Relaxed structures from a DFT study of Ru(EtCp)(dmpd) adsorbed on Ru(0001) precovered with 5.0 O per nm²

They can include metastable forms and reference structures, such as a clean host or a free molecule. Learned potentials proposed many of the starting structures, and made any amorphous part.

A slab (C14H20O8Ru101), relaxed in rev-vdW-DF2 with the first 50 atoms held:
143
Lattice="13.5531 0 0 -6.7765 11.7373 0 0 0 27.5" pbc="T T F"
Ru 0 1.565 6
Ru 2.711 1.565 6
Ru 5.421 1.565 6
Ru 8.132 1.565 6
Ru 10.842 1.565 6
Ru -1.355 3.912 6
Ru 1.355 3.912 6
Ru 4.066 3.912 6
Ru 6.777 3.912 6
Ru 9.487 3.912 6
Ru -2.711 6.26 6
Ru 0 6.26 6
Ru 2.711 6.26 6
Ru 5.421 6.26 6
Ru 8.132 6.26 6
Ru -4.066 8.607 6
Ru -1.355 8.607 6
Ru 1.355 8.607 6
Ru 4.066 8.607 6
Ru 6.776 8.607 6
Ru -5.421 10.955 6
Ru -2.711 10.955 6
Ru 0 10.955 6
Ru 2.711 10.955 6
Ru 5.421 10.955 6
Ru 1.355 0.782 8.138
Ru 4.066 0.782 8.138
Ru 6.777 0.782 8.138
Ru 9.487 0.782 8.138
Ru 12.198 0.782 8.138
Ru 0 3.13 8.138
Ru 2.711 3.13 8.138
Ru 5.421 3.13 8.138
Ru 8.132 3.13 8.138
Ru 10.843 3.13 8.138
Ru -1.355 5.477 8.138
Ru 1.355 5.477 8.138
Ru 4.066 5.477 8.138
Ru 6.777 5.477 8.138
Ru 9.487 5.477 8.138
Ru -2.711 7.825 8.138
Ru 0 7.825 8.138
Ru 2.711 7.825 8.138
Ru 5.421 7.825 8.138
Ru 8.132 7.825 8.138
Ru -4.066 10.172 8.138
Ru -1.355 10.172 8.138
Ru 1.355 10.172 8.138
Ru 4.066 10.172 8.138
Ru 6.777 10.172 8.138
Ru 6.78 3.915 10.24
Ru -2.71 6.253 10.249
Ru 2.716 6.257 10.241
Ru -2.696 10.942 10.244
Ru -0.01 1.561 10.253
Ru 2.718 1.552 10.281
Ru 5.418 1.567 10.303
Ru 8.129 1.571 10.276
Ru 10.868 1.556 10.295
Ru -1.347 3.915 10.299
Ru 1.346 3.921 10.296
Ru 4.082 3.92 10.288
Ru 9.484 3.932 10.298
Ru 0.008 6.237 10.295
Ru 5.428 6.234 10.309
Ru 8.13 6.248 10.263
Ru -4.068 8.614 10.3
Ru -1.357 8.633 10.301
Ru 1.379 8.615 10.293
Ru 4.052 8.616 10.295
Ru 6.787 8.615 10.28
Ru -5.412 10.947 10.304
Ru -0.006 10.942 10.253
Ru 2.714 10.942 10.301
Ru 5.42 10.968 10.251
Ru 2.773 3.097 12.325
Ru -0.002 7.841 12.318
Ru 5.434 7.804 12.313
Ru 1.393 0.794 12.371
Ru 6.795 0.793 12.362
Ru 9.501 0.831 12.355
Ru 12.192 0.79 12.411
Ru 4.033 0.869 12.403
Ru 5.356 3.081 12.411
Ru 8.134 3.098 12.351
Ru 10.798 3.111 12.372
Ru 0.012 3.212 12.404
Ru -1.269 5.448 12.398
Ru 1.286 5.433 12.408
Ru 4.097 5.461 12.386
Ru 9.5 5.485 12.422
Ru -2.67 7.859 12.372
Ru 2.719 7.909 12.405
Ru 8.111 7.912 12.406
Ru -4.132 10.137 12.403
Ru 1.434 10.124 12.409
Ru 4.007 10.121 12.398
Ru 6.854 10.1 12.399
Ru 6.724 5.489 12.451
Ru -1.358 10.119 12.453
O 0.068 1.622 13.6
O 6.766 3.8 13.629
O -2.602 6.294 13.607
O 2.691 6.268 13.557
O 8.111 6.353 13.629
O 5.431 10.842 13.577
O -2.799 11.005 13.596
O 0.088 10.98 13.607
H 8.838 1.192 14.355
H 10.042 3.652 14.516
C 9.876 1.381 14.722
C 10.522 2.699 14.801
H -0.251 3.737 15.206
C 10.601 0.488 15.569
C 11.615 2.589 15.746
H -2.133 5.403 15.685
H 3.609 11.167 15.694
H 7.87 4.936 15.766
H 7.029 2.737 15.937
C -0.915 3.629 16.087
C 11.654 1.224 16.186
C -1.465 5.004 16.462
H -0.642 5.723 16.585
Ru 9.689 2.095 16.789
C 8.14 4.998 16.829
H 12.402 0.811 16.86
C 7.546 2.527 16.88
H -0.279 3.237 16.897
H 9.062 5.59 16.925
H 7.328 5.548 17.333
C 8.264 3.625 17.441
H -2.026 4.955 17.406
H 7.052 1.778 17.494
C 9.158 0.943 18.534
C 9.247 3.433 18.469
H 8.086 0.771 18.615
H 9.753 0.047 18.733
H 9.813 4.323 18.759
C 9.756 2.18 18.943
H 11.651 3.07 19.538
H 11.607 1.286 19.595
C 11.02 2.198 19.765
H 10.769 2.23 20.839

A slab (C14H20O8Ru101), relaxed in rev-vdW-DF2 with the first 50 atoms held:
143
Lattice="13.5531 0 0 -6.7765 11.7373 0 0 0 27.5" pbc="T T F"
Ru 0 1.565 6
Ru 2.711 1.565 6
Ru 5.421 1.565 6
Ru 8.132 1.565 6
Ru 10.842 1.565 6
Ru -1.355 3.912 6
Ru 1.355 3.912 6
Ru 4.066 3.912 6
Ru 6.777 3.912 6
Ru 9.487 3.912 6
Ru -2.711 6.26 6
Ru 0 6.26 6
Ru 2.711 6.26 6
Ru 5.421 6.26 6
Ru 8.132 6.26 6
Ru -4.066 8.607 6
Ru -1.355 8.607 6
Ru 1.355 8.607 6
Ru 4.066 8.607 6
Ru 6.776 8.607 6
Ru -5.421 10.955 6
Ru -2.711 10.955 6
Ru 0 10.955 6
Ru 2.711 10.955 6
Ru 5.421 10.955 6
Ru 1.355 0.782 8.138
Ru 4.066 0.782 8.138
Ru 6.777 0.782 8.138
Ru 9.487 0.782 8.138
Ru 12.198 0.782 8.138
Ru 0 3.13 8.138
Ru 2.711 3.13 8.138
Ru 5.421 3.13 8.138
Ru 8.132 3.13 8.138
Ru 10.843 3.13 8.138
Ru -1.355 5.477 8.138
Ru 1.355 5.477 8.138
Ru 4.066 5.477 8.138
Ru 6.777 5.477 8.138
Ru 9.487 5.477 8.138
Ru -2.711 7.825 8.138
Ru 0 7.825 8.138
Ru 2.711 7.825 8.138
Ru 5.421 7.825 8.138
Ru 8.132 7.825 8.138
Ru -4.066 10.172 8.138
Ru -1.355 10.172 8.138
Ru 1.355 10.172 8.138
Ru 4.066 10.172 8.138
Ru 6.777 10.172 8.138
Ru -2.711 6.25 10.248
Ru 2.716 6.257 10.241
Ru -2.697 10.941 10.242
Ru -0.009 1.561 10.251
Ru 2.718 1.551 10.276
Ru 5.418 1.564 10.302
Ru 8.127 1.571 10.281
Ru 10.867 1.559 10.294
Ru -1.347 3.916 10.303
Ru 1.344 3.922 10.294
Ru 4.08 3.918 10.283
Ru 6.775 3.917 10.258
Ru 9.48 3.934 10.306
Ru 0.008 6.238 10.293
Ru 5.426 6.238 10.304
Ru 8.13 6.251 10.262
Ru -4.067 8.614 10.299
Ru -1.358 8.632 10.3
Ru 1.378 8.613 10.291
Ru 4.05 8.617 10.294
Ru 6.787 8.617 10.279
Ru -5.412 10.944 10.304
Ru -0.005 10.944 10.253
Ru 2.715 10.943 10.306
Ru 5.421 10.967 10.252
Ru 2.769 3.095 12.322
Ru -0.003 7.841 12.316
Ru 5.434 7.807 12.312
Ru 1.402 0.787 12.362
Ru 6.79 0.775 12.358
Ru 9.513 0.809 12.356
Ru 12.191 0.785 12.41
Ru 4.035 0.867 12.4
Ru 5.34 3.075 12.399
Ru 8.148 3.09 12.387
Ru 10.814 3.121 12.376
Ru 0.015 3.213 12.4
Ru 1.285 5.432 12.407
Ru -1.268 5.451 12.398
Ru 4.099 5.459 12.382
Ru 6.729 5.514 12.433
Ru 9.509 5.496 12.421
Ru -2.667 7.851 12.374
Ru 2.719 7.911 12.404
Ru 8.111 7.911 12.406
Ru -4.129 10.137 12.403
Ru 1.43 10.118 12.404
Ru 4.01 10.12 12.402
Ru 6.853 10.1 12.403
Ru -1.357 10.116 12.457
O 0.08 1.615 13.582
O 6.691 3.857 13.609
O -2.591 6.286 13.629
O 2.693 6.267 13.551
O 8.12 6.354 13.634
O 5.428 10.844 13.589
O -2.799 11.002 13.598
O 0.091 10.972 13.62
C 9.442 2.433 14.4
H 8.457 2.956 14.391
H 8.751 0.271 14.774
C 9.549 1.015 14.814
C 10.644 3.122 14.891
H 10.78 4.203 14.906
C 10.769 0.912 15.582
C 11.437 2.171 15.626
H -0.433 4.464 15.556
H -0.012 2.008 15.709
H 7.531 5.162 15.806
H 4.374 11.726 16.011
H 6.64 2.971 16.067
C -0.816 2.455 16.316
C -0.531 3.942 16.521
Ru 9.367 2.288 16.598
C 7.919 5.208 16.833
H 8.87 5.761 16.819
C 7.259 2.748 16.943
H 0.413 4.082 17.065
H -1.334 4.435 17.092
H -0.804 1.918 17.278
C 8.06 3.828 17.424
H 7.194 5.789 17.427
H 6.818 2.014 17.613
C 9.134 3.595 18.345
C 9.01 1.101 18.351
H 9.615 0.198 18.475
H 7.95 0.928 18.53
H 9.758 4.463 18.58
C 9.655 2.323 18.745
H 11.54 1.387 19.22
H 11.595 3.174 19.256
C 10.973 2.294 19.473
H 10.791 2.266 20.56

A slab (C14H20O8Ru101), relaxed in rev-vdW-DF2 with the first 50 atoms held:
143
Lattice="13.5531 0 0 -6.7765 11.7373 0 0 0 27.5" pbc="T T F"
Ru 0 1.565 6
Ru 2.711 1.565 6
Ru 5.421 1.565 6
Ru 8.132 1.565 6
Ru 10.842 1.565 6
Ru -1.355 3.912 6
Ru 1.355 3.912 6
Ru 4.066 3.912 6
Ru 6.777 3.912 6
Ru 9.487 3.912 6
Ru -2.711 6.26 6
Ru 0 6.26 6
Ru 2.711 6.26 6
Ru 5.421 6.26 6
Ru 8.132 6.26 6
Ru -4.066 8.607 6
Ru -1.355 8.607 6
Ru 1.355 8.607 6
Ru 4.066 8.607 6
Ru 6.776 8.607 6
Ru -5.421 10.955 6
Ru -2.711 10.955 6
Ru 0 10.955 6
Ru 2.711 10.955 6
Ru 5.421 10.955 6
Ru 1.355 0.782 8.138
Ru 4.066 0.782 8.138
Ru 6.777 0.782 8.138
Ru 9.487 0.782 8.138
Ru 12.198 0.782 8.138
Ru 0 3.13 8.138
Ru 2.711 3.13 8.138
Ru 5.421 3.13 8.138
Ru 8.132 3.13 8.138
Ru 10.843 3.13 8.138
Ru -1.355 5.477 8.138
Ru 1.355 5.477 8.138
Ru 4.066 5.477 8.138
Ru 6.777 5.477 8.138
Ru 9.487 5.477 8.138
Ru -2.711 7.825 8.138
Ru 0 7.825 8.138
Ru 2.711 7.825 8.138
Ru 5.421 7.825 8.138
Ru 8.132 7.825 8.138
Ru -4.066 10.172 8.138
Ru -1.355 10.172 8.138
Ru 1.355 10.172 8.138
Ru 4.066 10.172 8.138
Ru 6.777 10.172 8.138
Ru -2.711 6.249 10.244
Ru -2.694 10.94 10.245
Ru -0.005 10.945 10.247
Ru -0.01 1.567 10.273
Ru 2.724 1.556 10.272
Ru 5.417 1.563 10.304
Ru 8.132 1.576 10.277
Ru 10.859 1.562 10.273
Ru -1.349 3.917 10.278
Ru 1.353 3.916 10.278
Ru 4.074 3.905 10.279
Ru 6.775 3.916 10.26
Ru 9.488 3.928 10.307
Ru 0.006 6.239 10.29
Ru 5.43 6.241 10.317
Ru 2.713 6.268 10.254
Ru 8.127 6.251 10.261
Ru -4.063 8.614 10.301
Ru -1.357 8.627 10.3
Ru 1.379 8.61 10.291
Ru 4.054 8.618 10.262
Ru 6.783 8.616 10.293
Ru -5.41 10.941 10.289
Ru 2.722 10.945 10.316
Ru 5.418 10.963 10.252
Ru 1.353 0.83 12.312
Ru 0.022 3.133 12.33
Ru 2.725 3.063 12.331
Ru 0.022 7.836 12.318
Ru 6.798 0.768 12.355
Ru 9.506 0.802 12.361
Ru 12.229 0.83 12.364
Ru 4.047 0.87 12.403
Ru 5.342 3.079 12.398
Ru 8.135 3.103 12.377
Ru 10.863 3.096 12.372
Ru 1.28 5.419 12.395
Ru 4.085 5.423 12.38
Ru -1.277 5.457 12.385
Ru 6.734 5.53 12.438
Ru 9.51 5.497 12.422
Ru 5.449 7.796 12.385
Ru -2.664 7.851 12.378
Ru 8.103 7.903 12.405
Ru -4.123 10.123 12.407
Ru 6.898 10.149 12.4
Ru 1.377 10.155 12.382
Ru 4.034 10.158 12.448
Ru 2.687 7.875 12.455
Ru -1.335 10.116 12.462
O 6.697 3.867 13.608
O 2.676 6.167 13.573
O -2.591 6.283 13.628
O -2.791 10.995 13.582
O 5.528 10.995 13.568
O 8.123 6.351 13.652
O 4.144 8.558 13.676
O 0.081 10.989 13.661
C 9.501 2.435 14.415
H 8.553 3.008 14.41
H 8.715 0.328 14.847
C 9.561 1.016 14.809
C 10.788 3.053 14.769
H 10.963 4.128 14.826
H 0.111 1.889 15.098
C 11.588 2.049 15.436
H -0.264 4.332 15.408
C 10.837 0.838 15.476
C -0.559 2.23 15.915
H 4.428 11.626 15.861
H 8.37 5.487 16.013
H 7.071 3.506 16.321
C -0.196 3.667 16.284
Ru 9.661 2.308 16.61
H 0.839 3.721 16.651
H -0.376 1.543 16.757
C 8.818 5.426 17.016
H 9.854 5.791 16.955
C 7.704 3.138 17.136
H -0.864 4.062 17.065
C 8.732 4.026 17.572
H 8.251 6.115 17.663
H 7.19 2.468 17.821
H 9.662 0.129 18.4
C 9.229 1.134 18.354
C 9.812 3.561 18.396
H 8.173 1.155 18.618
H 10.605 4.289 18.596
C 10.12 2.199 18.718
H 11.848 0.928 18.944
H -1.335 2.672 19.069
C 11.475 1.897 19.305
H 11.395 1.825 20.402

A slab (C14H20O8Ru101), relaxed in rev-vdW-DF2 with the first 50 atoms held:
143
Lattice="13.5531 0 0 -6.7765 11.7373 0 0 0 27.5" pbc="T T F"
Ru 0 1.565 6
Ru 2.711 1.565 6
Ru 5.421 1.565 6
Ru 8.132 1.565 6
Ru 10.842 1.565 6
Ru -1.355 3.912 6
Ru 1.355 3.912 6
Ru 4.066 3.912 6
Ru 6.777 3.912 6
Ru 9.487 3.912 6
Ru -2.711 6.26 6
Ru 0 6.26 6
Ru 2.711 6.26 6
Ru 5.421 6.26 6
Ru 8.132 6.26 6
Ru -4.066 8.607 6
Ru -1.355 8.607 6
Ru 1.355 8.607 6
Ru 4.066 8.607 6
Ru 6.776 8.607 6
Ru -5.421 10.955 6
Ru -2.711 10.955 6
Ru 0 10.955 6
Ru 2.711 10.955 6
Ru 5.421 10.955 6
Ru 1.355 0.782 8.138
Ru 4.066 0.782 8.138
Ru 6.777 0.782 8.138
Ru 9.487 0.782 8.138
Ru 12.198 0.782 8.138
Ru 0 3.13 8.138
Ru 2.711 3.13 8.138
Ru 5.421 3.13 8.138
Ru 8.132 3.13 8.138
Ru 10.843 3.13 8.138
Ru -1.355 5.477 8.138
Ru 1.355 5.477 8.138
Ru 4.066 5.477 8.138
Ru 6.777 5.477 8.138
Ru 9.487 5.477 8.138
Ru -2.711 7.825 8.138
Ru 0 7.825 8.138
Ru 2.711 7.825 8.138
Ru 5.421 7.825 8.138
Ru 8.132 7.825 8.138
Ru -4.066 10.172 8.138
Ru -1.355 10.172 8.138
Ru 1.355 10.172 8.138
Ru 4.066 10.172 8.138
Ru 6.777 10.172 8.138
Ru 2.716 1.565 10.246
Ru -1.35 3.91 10.242
Ru 6.777 3.904 10.249
Ru 1.356 8.616 10.249
Ru 6.79 8.594 10.245
Ru 2.702 10.953 10.248
Ru 0.016 1.572 10.288
Ru 5.412 1.584 10.303
Ru 8.146 1.574 10.289
Ru 10.834 1.574 10.294
Ru 1.362 3.887 10.309
Ru 4.064 3.902 10.264
Ru 9.494 3.889 10.295
Ru -2.686 6.268 10.291
Ru -0.014 6.267 10.293
Ru 2.722 6.27 10.282
Ru 5.418 6.267 10.302
Ru 8.129 6.284 10.301
Ru -4.073 8.595 10.258
Ru -1.354 8.598 10.302
Ru 4.073 8.6 10.307
Ru 0.022 10.945 10.286
Ru 5.428 10.94 10.281
Ru -5.423 10.955 10.309
Ru -2.712 10.961 10.283
Ru 12.259 0.748 12.325
Ru 1.369 5.458 12.314
Ru 9.486 5.494 12.316
Ru -1.341 10.224 12.342
Ru 1.284 0.73 12.409
Ru 4.092 0.726 12.382
Ru 6.725 0.765 12.361
Ru 9.503 0.86 12.398
Ru 0.033 3.114 12.385
Ru 2.663 3.147 12.444
Ru 5.442 3.139 12.416
Ru 8.219 3.103 12.4
Ru 10.773 3.084 12.407
Ru 6.819 5.506 12.375
Ru -1.346 5.563 12.404
Ru 4.045 5.566 12.408
Ru -2.629 7.775 12.409
Ru -0.06 7.776 12.399
Ru 2.783 7.756 12.406
Ru 5.354 7.79 12.406
Ru -4.04 10.188 12.375
Ru 1.35 10.178 12.396
Ru 4.096 10.189 12.373
Ru 6.742 10.257 12.404
Ru 8.121 7.771 12.45
O 2.689 1.458 13.607
O -1.374 3.92 13.555
O 6.895 3.937 13.621
O 4.053 4.003 13.628
O 1.354 8.505 13.588
O -3.985 8.625 13.599
O 6.686 8.657 13.6
O 2.762 11.019 13.61
H 7.389 0.801 14.381
C 6.387 0.403 14.686
H 0.025 9.911 14.86
C -0.622 10.758 15.087
H -1.605 7.986 15.174
C 5.376 1.21 15.343
H 5.28 2.291 15.27
H 9.402 1.996 15.687
H 10.001 0.334 15.946
C -1.784 10.723 15.93
H -3.462 9.433 15.968
C 4.528 0.342 16.073
C -1.717 8.201 16.249
C 9.688 1.258 16.453
C -2.479 9.506 16.466
H 3.647 0.651 16.632
H -2.26 7.355 16.695
H -0.709 8.233 16.688
Ru 6.602 0.239 16.897
H 10.56 1.674 16.986
H 7.628 2.898 16.965
C 8.563 1.03 17.432
H -2.695 9.658 17.538
C 7.569 2.037 17.639
H 2.4 10.722 17.691
C 1.649 11.458 17.999
H 1.069 8.882 18.255
H 7.197 2.29 18.63
C 0.502 10.939 18.682
H -0.577 9.085 18.924
C 6.161 0.048 18.993
C 0.455 9.459 18.96
H -1.535 11.253 19.265
H 6.281 0.986 19.534
H 0.833 9.266 19.978

A slab (C14H20O8Ru101), relaxed in rev-vdW-DF2 with the first 50 atoms held:
143
Lattice="13.5531 0 0 -6.7765 11.7373 0 0 0 27.5" pbc="T T F"
Ru 0 1.565 6
Ru 2.711 1.565 6
Ru 5.421 1.565 6
Ru 8.132 1.565 6
Ru 10.842 1.565 6
Ru -1.355 3.912 6
Ru 1.355 3.912 6
Ru 4.066 3.912 6
Ru 6.777 3.912 6
Ru 9.487 3.912 6
Ru -2.711 6.26 6
Ru 0 6.26 6
Ru 2.711 6.26 6
Ru 5.421 6.26 6
Ru 8.132 6.26 6
Ru -4.066 8.607 6
Ru -1.355 8.607 6
Ru 1.355 8.607 6
Ru 4.066 8.607 6
Ru 6.776 8.607 6
Ru -5.421 10.955 6
Ru -2.711 10.955 6
Ru 0 10.955 6
Ru 2.711 10.955 6
Ru 5.421 10.955 6
Ru 1.355 0.782 8.138
Ru 4.066 0.782 8.138
Ru 6.777 0.782 8.138
Ru 9.487 0.782 8.138
Ru 12.198 0.782 8.138
Ru 0 3.13 8.138
Ru 2.711 3.13 8.138
Ru 5.421 3.13 8.138
Ru 8.132 3.13 8.138
Ru 10.843 3.13 8.138
Ru -1.355 5.477 8.138
Ru 1.355 5.477 8.138
Ru 4.066 5.477 8.138
Ru 6.777 5.477 8.138
Ru 9.487 5.477 8.138
Ru -2.711 7.825 8.138
Ru 0 7.825 8.138
Ru 2.711 7.825 8.138
Ru 5.421 7.825 8.138
Ru 8.132 7.825 8.138
Ru -4.066 10.172 8.138
Ru -1.355 10.172 8.138
Ru 1.355 10.172 8.138
Ru 4.066 10.172 8.138
Ru 6.777 10.172 8.138
Ru 0.006 1.562 10.241
Ru 8.133 1.558 10.249
Ru 8.145 6.247 10.244
Ru -2.705 10.956 10.24
Ru 2.718 1.538 10.31
Ru 10.851 1.542 10.295
Ru 5.419 1.553 10.264
Ru -1.332 3.918 10.291
Ru 1.342 3.92 10.295
Ru 4.077 3.92 10.281
Ru 6.774 3.919 10.302
Ru 9.484 3.937 10.301
Ru -2.717 6.247 10.252
Ru 0.004 6.242 10.292
Ru 2.709 6.276 10.254
Ru 5.429 6.252 10.305
Ru -4.07 8.609 10.303
Ru -1.356 8.615 10.279
Ru 1.382 8.596 10.297
Ru 4.054 8.603 10.255
Ru 6.783 8.594 10.282
Ru -5.405 10.962 10.287
Ru -0.007 10.974 10.3
Ru 2.728 10.962 10.289
Ru 5.413 10.963 10.297
Ru 2.725 3.109 12.314
Ru 10.84 3.147 12.317
Ru 6.84 10.138 12.326
Ru 1.315 10.168 12.348
Ru 12.129 0.739 12.409
Ru 1.388 0.766 12.386
Ru 6.79 0.79 12.421
Ru 9.575 0.751 12.398
Ru 0.008 3.214 12.404
Ru 5.4 3.219 12.409
Ru 8.173 3.162 12.374
Ru -1.278 5.426 12.4
Ru 1.297 5.427 12.398
Ru 4.141 5.408 12.401
Ru 6.711 5.444 12.405
Ru -2.692 7.835 12.358
Ru 2.699 7.839 12.427
Ru 5.456 7.839 12.373
Ru 0.013 7.862 12.352
Ru 8.098 7.911 12.404
Ru -4.128 10.123 12.409
Ru -1.342 10.131 12.368
Ru 4.078 10.256 12.405
Ru 4.017 0.792 12.453
Ru 9.478 5.423 12.451
O -0.018 1.575 13.558
O 8.247 1.594 13.613
O 5.403 1.656 13.63
O 2.718 6.151 13.581
O -2.63 6.277 13.603
O 8.043 6.313 13.602
O 4.136 8.676 13.61
O -2.72 10.842 13.631
H -0.196 8.56 14.196
H 0.633 9.992 14.197
H -1.046 7.134 15.021
C -0.165 7.777 14.997
C 1.18 10.363 15.105
H 1.215 11.453 15.157
H -3.03 9.013 15.339
H 1.466 5.282 15.669
C 0.972 7.362 15.753
C 2.165 9.634 15.836
H 4.146 10.428 15.799
C 2.061 8.23 16.069
H 8.243 8.734 16.293
C 0.967 5.982 16.36
H -3.089 7.608 16.412
C -3.14 8.709 16.393
H -1.832 11.359 16.361
H -0.061 5.622 16.509
C 3.292 10.384 16.496
Ru 0.132 9.215 16.593
H 2.821 7.806 16.733
H 2.997 11.419 16.72
H -4.598 10.273 16.833
C -4.509 9.178 16.902
C -1.486 10.611 17.075
C -2.007 9.281 17.191
H 1.499 5.955 17.321
H 3.627 9.897 17.422
H -4.67 8.886 17.951
C -0.421 10.767 18.029
C -1.255 8.618 18.222
H 0.164 11.67 18.186
H -1.406 7.589 18.54
C -0.278 9.529 18.74
H 0.424 9.328 19.546
